Relaxed crystal structures

SrRh2Ga2 (I4/mmm), relaxed in r2SCAN:
{"group": "I4/mmm", "cell": {"a": 4.365, "c": 10.097}, "sites": [["Sr", "2a", 0, 0, 0], ["Rh", "4d", 0, 0.5, 0.25], ["Ga", "4e", 0, 0, 0.3615]]}

SrMg2Rh2 (I4/mmm), relaxed in r2SCAN:
{"group": "I4/mmm", "cell": {"a": 4.347, "c": 11.103}, "sites": [["Sr", "2a", 0, 0, 0], ["Mg", "4d", 0, 0.5, 0.25], ["Rh", "4e", 0, 0, 0.3876]]}

Li2SrRh2 (I4/mmm), relaxed in r2SCAN:
{"group": "I4/mmm", "cell": {"a": 4.407, "c": 9.695}, "sites": [["Sr", "2a", 0, 0, 0], ["Li", "4d", 0, 0.5, 0.25], ["Rh", "4e", 0, 0, 0.3744]]}

Li4Sr (I4/mmm), relaxed in r2SCAN:
{"group": "I4/mmm", "cell": {"a": 4.964, "c": 11.731}, "sites": [["Sr", "2a", 0, 0, 0], ["Li", "4d", 0, 0.5, 0.25], ["Li", "4e", 0, 0, 0.3779]]}

SrRh2Zn2 (I4/mmm), relaxed in r2SCAN:
{"group": "I4/mmm", "cell": {"a": 4.459, "c": 9.509}, "sites": [["Sr", "2a", 0, 0, 0], ["Rh", "4d", 0, 0.5, 0.25], ["Zn", "4e", 0, 0, 0.3626]]}

SrIr2Sb2 (I4/mmm), relaxed in r2SCAN:
{"group": "I4/mmm", "cell": {"a": 4.224, "c": 13.219}, "sites": [["Sr", "2a", 0, 0, 0], ["Ir", "4d", 0, 0.5, 0.25], ["Sb", "4e", 0, 0, 0.3658]]}
